Relaxed structures from a DFT study of interstitial C at the (114)[1-10] symmetric tilt grain boundary in C11b WSi2

They can include metastable forms and reference structures, such as a clean host or a free molecule. Learned potentials proposed many of the starting structures, and made any amorphous part.

A slab (1 C, 96 Si and 48 W atoms), relaxed in r2SCAN with the first 24 atoms held:
145
Lattice="6.8128 -5.9878 0 6.8128 5.9878 0 0 0 37.21" pbc="T T F"
Si 1.984 0.124 16.901
Si 6.526 0.124 16.901
Si 11.068 0.124 16.901
Si 6.538 -2.527 17.208
Si 4.267 3.461 17.208
Si 8.809 3.461 17.208
W 6.48 -5.102 17.763
W 4.209 0.886 17.763
W 8.751 0.886 17.763
Si 4.564 -1.54 18.155
Si 9.106 -1.54 18.155
Si 6.835 4.448 18.155
Si 7.688 -3.392 19.041
Si 5.416 2.596 19.041
Si 9.958 2.596 19.041
W 2.389 -0.975 19.374
W 6.931 -0.975 19.374
W 11.473 -0.975 19.374
Si 2.749 1.519 19.88
Si 7.291 1.519 19.88
Si 11.833 1.519 19.88
Si 4.812 -1.76 20.519
Si 9.355 -1.76 20.519
Si 7.083 4.228 20.519
Si 6.553 -5.511 6.496
Si 4.282 0.476 6.496
Si 8.824 0.477 6.496
W 2.011 0.801 7.521
W 6.553 0.801 7.521
W 11.094 0.801 7.521
Si 1.989 -1.67 7.926
Si 6.531 -1.67 7.926
Si 11.073 -1.67 7.926
Si 6.546 -4.018 8.267
Si 4.275 1.97 8.267
Si 8.817 1.97 8.267
W 4.268 -0.77 8.922
W 8.81 -0.77 8.922
W 6.539 5.218 8.922
Si 4.272 -3.314 9.293
Si 8.813 -3.314 9.293
Si 6.543 2.674 9.293
Si 1.999 0.069 9.886
Si 6.541 0.069 9.886
Si 11.082 0.069 9.886
W 6.542 -2.485 10.414
W 4.271 3.503 10.414
W 8.813 3.503 10.414
Si 6.541 -5.044 10.832
Si 4.27 0.944 10.832
Si 8.812 0.944 10.832
Si 4.27 -1.641 11.351
Si 8.812 -1.641 11.351
Si 6.541 4.347 11.351
W 8.813 -4.191 11.864
W 6.542 1.796 11.864
W 11.084 1.796 11.864
Si 1.999 -0.769 12.36
Si 6.541 -0.769 12.36
Si 11.083 -0.769 12.36
Si 6.541 -3.347 12.845
Si 4.271 2.641 12.845
Si 8.812 2.641 12.845
W 4.27 0.079 13.333
W 8.812 0.079 13.333
W 13.354 0.079 13.333
Si 4.269 -2.494 13.857
Si 8.811 -2.494 13.857
Si 6.54 3.494 13.857
Si 2 0.923 14.329
Si 6.542 0.923 14.329
Si 11.084 0.923 14.329
W 1.998 -1.629 14.84
W 6.54 -1.629 14.84
W 11.082 -1.629 14.84
Si 6.549 -4.224 15.323
Si 4.278 1.764 15.323
Si 8.82 1.764 15.323
Si 4.258 -0.766 15.773
Si 8.8 -0.766 15.773
Si 6.529 5.222 15.773
W 4.295 -3.345 16.298
W 8.837 -3.345 16.299
W 6.566 2.643 16.299
W 7.211 -5.22 20.923
W 4.941 0.769 20.922
W 9.482 0.769 20.923
Si 7.105 -2.66 21.407
Si 4.834 3.329 21.406
Si 9.376 3.328 21.407
Si 2.625 -0.077 21.879
Si 7.168 -0.076 21.879
Si 11.71 -0.075 21.882
W 4.874 -3.503 22.371
W 9.415 -3.503 22.368
W 7.144 2.484 22.369
Si 4.89 -0.912 22.923
Si 9.434 -0.91 22.921
Si 7.162 5.074 22.921
Si 7.148 -4.353 23.363
Si 4.879 1.634 23.362
Si 9.422 1.635 23.366
W 2.623 -1.786 23.859
W 7.165 -1.785 23.858
W 4.894 4.201 23.859
Si 2.615 0.77 24.372
Si 7.156 0.776 24.378
Si 11.699 0.774 24.38
Si 4.889 -2.641 24.85
Si 9.433 -2.639 24.843
Si 7.164 3.348 24.848
W 0.346 -0.065 25.355
W 4.887 -0.065 25.356
W 9.435 -0.064 25.354
Si 4.887 2.478 25.836
Si 7.164 -3.496 25.859
Si 9.429 2.49 25.866
Si 2.618 -0.913 26.376
Si 7.162 -0.91 26.367
Si 11.703 -0.911 26.386
W 7.161 1.648 26.807
W 2.626 1.653 26.803
W 11.704 1.655 26.806
Si 4.883 -1.775 27.329
Si 9.428 -1.791 27.307
Si 7.155 4.211 27.328
Si 7.139 -5.167 27.92
Si 4.889 0.816 27.949
Si 9.476 0.829 27.938
W 7.159 -2.604 28.269
W 4.854 3.321 28.306
W 9.428 3.38 28.286
Si 7.202 0.036 28.861
Si 2.626 0.073 28.929
Si 11.749 0.273 29.116
Si 9.288 -3.569 29.297
Si 4.873 -3.455 29.317
Si 7.257 2.455 29.308
W 9.578 -1.07 29.647
W 4.915 -1.035 29.715
W 7.126 4.936 29.676
C 11.701 -1.378 30.051
Si 2.607 -1.395 30.722
Si 7.256 -1.378 30.687
Si 5.628 3.098 30.965

A slab (1 C, 96 Si and 48 W atoms), relaxed in r2SCAN with the first 24 atoms held:
145
Lattice="6.8128 -5.9878 0 6.8128 5.9878 0 0 0 37.21" pbc="T T F"
Si 1.984 0.124 16.901
Si 6.526 0.124 16.901
Si 11.068 0.124 16.901
Si 6.538 -2.527 17.208
Si 4.267 3.461 17.208
Si 8.809 3.461 17.208
W 6.48 -5.102 17.763
W 4.209 0.886 17.763
W 8.751 0.886 17.763
Si 4.564 -1.54 18.155
Si 9.106 -1.54 18.155
Si 6.835 4.448 18.155
Si 7.688 -3.392 19.041
Si 5.416 2.596 19.041
Si 9.958 2.596 19.041
W 2.389 -0.975 19.374
W 6.931 -0.975 19.374
W 11.473 -0.975 19.374
Si 2.749 1.519 19.88
Si 7.291 1.519 19.88
Si 11.833 1.519 19.88
Si 4.812 -1.76 20.519
Si 9.355 -1.76 20.519
Si 7.083 4.228 20.519
Si 4.443 0.98 6.292
Si 6.686 -5.537 6.504
Si 8.95 0.394 6.498
C 3.553 2.498 7
W 11.201 0.705 7.505
W 6.693 0.774 7.524
W 2.149 0.949 7.489
Si 10.737 -1.797 7.865
Si 6.326 -1.661 7.898
Si 1.959 -1.61 7.864
Si 6.584 -4 8.243
Si 8.881 2.027 8.176
Si 4.486 1.753 8.546
W 4.205 -0.717 8.943
W 6.503 5.224 8.902
W 8.744 -0.732 8.953
Si 4.281 -3.344 9.297
Si 6.631 2.696 9.299
Si 8.774 -3.274 9.364
Si 1.934 0.089 9.874
Si 6.517 0.065 9.908
Si 11.054 0.052 9.886
W 6.53 -2.48 10.405
W 4.284 3.505 10.39
W 8.82 3.522 10.391
Si 6.526 -5.043 10.832
Si 8.816 0.96 10.842
Si 4.241 0.927 10.909
Si 4.262 -1.629 11.345
Si 6.541 4.353 11.347
Si 8.808 -1.626 11.362
W 8.802 -4.182 11.863
W 6.537 1.801 11.856
W 11.085 1.802 11.851
Si 1.993 -0.765 12.358
Si 6.538 -0.768 12.37
Si 11.081 -0.764 12.36
Si 8.811 2.647 12.835
Si 6.532 -3.345 12.85
Si 4.268 2.644 12.85
W 4.264 0.079 13.343
W 8.81 0.084 13.333
W 13.348 0.081 13.327
Si 4.263 -2.493 13.858
Si 8.805 -2.493 13.863
Si 6.539 3.495 13.857
Si 1.994 0.923 14.335
Si 6.541 0.925 14.332
Si 11.082 0.924 14.329
W 1.995 -1.628 14.835
W 6.538 -1.627 14.838
W 11.079 -1.627 14.835
Si 6.546 -4.223 15.323
Si 4.276 1.765 15.326
Si 8.819 1.766 15.322
Si 4.254 -0.768 15.779
Si 8.799 -0.764 15.775
Si 6.527 5.222 15.772
W 4.295 -3.345 16.295
W 8.836 -3.345 16.297
W 6.566 2.643 16.294
W 7.211 -5.22 20.923
W 4.94 0.768 20.922
W 9.482 0.768 20.923
Si 7.104 -2.66 21.407
Si 4.833 3.327 21.407
Si 9.375 3.327 21.407
Si 2.624 -0.077 21.88
Si 7.166 -0.077 21.88
Si 11.708 -0.077 21.88
W 4.872 -3.505 22.366
W 9.414 -3.505 22.366
W 7.143 2.483 22.366
Si 4.889 -0.915 22.922
Si 9.431 -0.915 22.922
Si 7.16 5.073 22.922
Si 7.148 -4.355 23.365
Si 4.877 1.633 23.365
Si 9.418 1.633 23.365
W 2.62 -1.788 23.859
W 7.162 -1.788 23.859
W 4.891 4.2 23.858
Si 2.612 0.771 24.374
Si 7.154 0.771 24.374
Si 11.696 0.771 24.374
Si 4.887 -2.641 24.848
Si 9.429 -2.641 24.848
Si 7.158 3.347 24.848
W 0.344 -0.067 25.352
W 4.886 -0.067 25.352
W 9.428 -0.067 25.352
Si 7.157 -3.502 25.863
Si 4.886 2.486 25.863
Si 9.428 2.486 25.863
Si 2.615 -0.918 26.382
Si 7.157 -0.918 26.382
Si 11.699 -0.918 26.382
W 2.617 1.642 26.795
W 7.159 1.642 26.795
W 11.701 1.642 26.795
Si 4.887 -1.793 27.327
Si 9.429 -1.793 27.327
Si 7.159 4.194 27.327
Si 7.157 -5.173 27.925
Si 4.886 0.815 27.925
Si 9.428 0.815 27.925
W 7.158 -2.631 28.288
W 4.887 3.357 28.288
W 9.429 3.357 28.288
Si 2.617 0.111 28.946
Si 7.158 0.111 28.946
Si 11.7 0.111 28.946
Si 4.888 -3.529 29.288
Si 9.43 -3.529 29.288
Si 7.159 2.459 29.288
W 4.889 -1.058 29.691
W 9.431 -1.058 29.691
W 7.16 4.93 29.691
Si 2.619 -1.387 30.715
Si 7.161 -1.387 30.715
Si 11.702 -1.387 30.715

A slab (96 Si and 48 W atoms), relaxed in r2SCAN with the first 24 atoms held:
144
Lattice="6.8128 -5.9878 0 6.8128 5.9878 0 0 0 37.21" pbc="T T F"
Si 1.984 0.124 16.901
Si 6.526 0.124 16.901
Si 11.068 0.124 16.901
Si 6.538 -2.527 17.208
Si 4.267 3.461 17.208
Si 8.809 3.461 17.208
W 6.48 -5.102 17.763
W 4.209 0.886 17.763
W 8.751 0.886 17.763
Si 4.564 -1.54 18.155
Si 9.106 -1.54 18.155
Si 6.835 4.448 18.155
Si 7.688 -3.392 19.041
Si 5.416 2.596 19.041
Si 9.958 2.596 19.041
W 2.389 -0.975 19.374
W 6.931 -0.975 19.374
W 11.473 -0.975 19.374
Si 2.749 1.519 19.88
Si 7.291 1.519 19.88
Si 11.833 1.519 19.88
Si 4.812 -1.76 20.519
Si 9.355 -1.76 20.519
Si 7.083 4.228 20.519
Si 6.554 -5.511 6.496
Si 4.283 0.476 6.496
Si 8.825 0.476 6.496
W 2.011 0.801 7.521
W 6.553 0.801 7.521
W 11.095 0.801 7.521
Si 1.989 -1.67 7.926
Si 6.531 -1.67 7.926
Si 11.073 -1.67 7.926
Si 6.547 -4.018 8.268
Si 4.276 1.97 8.267
Si 8.818 1.97 8.267
W 4.269 -0.77 8.922
W 8.811 -0.77 8.922
W 6.54 5.218 8.922
Si 4.272 -3.314 9.293
Si 8.814 -3.314 9.293
Si 6.543 2.674 9.293
Si 1.999 0.069 9.886
Si 6.541 0.069 9.886
Si 11.083 0.069 9.886
W 6.542 -2.485 10.414
W 4.271 3.503 10.414
W 8.813 3.503 10.414
Si 6.541 -5.044 10.832
Si 4.27 0.944 10.832
Si 8.812 0.944 10.832
Si 4.27 -1.641 11.351
Si 8.812 -1.641 11.351
Si 6.541 4.347 11.351
W 8.813 -4.191 11.864
W 6.542 1.796 11.864
W 11.084 1.796 11.864
Si 1.999 -0.769 12.36
Si 6.541 -0.769 12.36
Si 11.083 -0.769 12.36
Si 6.542 -3.347 12.845
Si 4.271 2.641 12.845
Si 8.813 2.641 12.845
W 4.27 0.079 13.333
W 8.812 0.079 13.333
W 13.354 0.079 13.333
Si 4.269 -2.494 13.857
Si 8.811 -2.494 13.857
Si 6.54 3.493 13.857
Si 2.001 0.923 14.329
Si 6.542 0.923 14.329
Si 11.084 0.923 14.329
W 1.998 -1.629 14.84
W 6.54 -1.629 14.84
W 11.082 -1.629 14.84
Si 6.549 -4.224 15.323
Si 4.278 1.764 15.323
Si 8.82 1.764 15.323
Si 4.258 -0.766 15.773
Si 8.8 -0.766 15.773
Si 6.529 5.222 15.773
W 4.295 -3.345 16.298
W 8.837 -3.345 16.298
W 6.566 2.643 16.298
W 7.21 -5.22 20.923
W 4.939 0.768 20.923
W 9.481 0.768 20.923
Si 7.104 -2.66 21.407
Si 4.833 3.327 21.407
Si 9.375 3.327 21.407
Si 2.624 -0.077 21.88
Si 7.166 -0.077 21.88
Si 11.708 -0.077 21.88
W 4.871 -3.504 22.367
W 9.413 -3.504 22.367
W 7.142 2.483 22.367
Si 4.888 -0.914 22.922
Si 9.43 -0.914 22.922
Si 7.159 5.073 22.922
Si 7.147 -4.354 23.365
Si 4.876 1.634 23.365
Si 9.418 1.633 23.365
W 2.619 -1.787 23.859
W 7.161 -1.787 23.859
W 4.89 4.2 23.859
Si 2.611 0.772 24.374
Si 7.153 0.772 24.374
Si 11.695 0.772 24.374
Si 4.887 -2.641 24.848
Si 9.429 -2.64 24.848
Si 7.158 3.347 24.848
W 0.343 -0.066 25.353
W 4.885 -0.066 25.353
W 9.427 -0.066 25.353
Si 7.157 -3.501 25.863
Si 4.886 2.486 25.863
Si 9.428 2.486 25.863
Si 2.613 -0.917 26.383
Si 7.155 -0.917 26.382
Si 11.697 -0.917 26.382
W 2.617 1.643 26.796
W 7.159 1.643 26.795
W 11.701 1.643 26.796
Si 4.88 -1.793 27.327
Si 9.422 -1.793 27.327
Si 7.151 4.195 27.328
Si 7.16 -5.173 27.925
Si 4.889 0.816 27.925
Si 9.431 0.816 27.925
W 7.149 -2.63 28.287
W 4.877 3.357 28.288
W 9.42 3.358 28.288
Si 2.627 0.113 28.948
Si 7.168 0.111 28.947
Si 11.71 0.113 28.948
Si 4.858 -3.529 29.29
Si 9.396 -3.528 29.29
Si 7.127 2.459 29.289
W 4.91 -1.058 29.691
W 9.452 -1.058 29.691
W 7.181 4.929 29.692
Si 2.641 -1.387 30.715
Si 7.182 -1.388 30.715
Si 11.723 -1.388 30.715
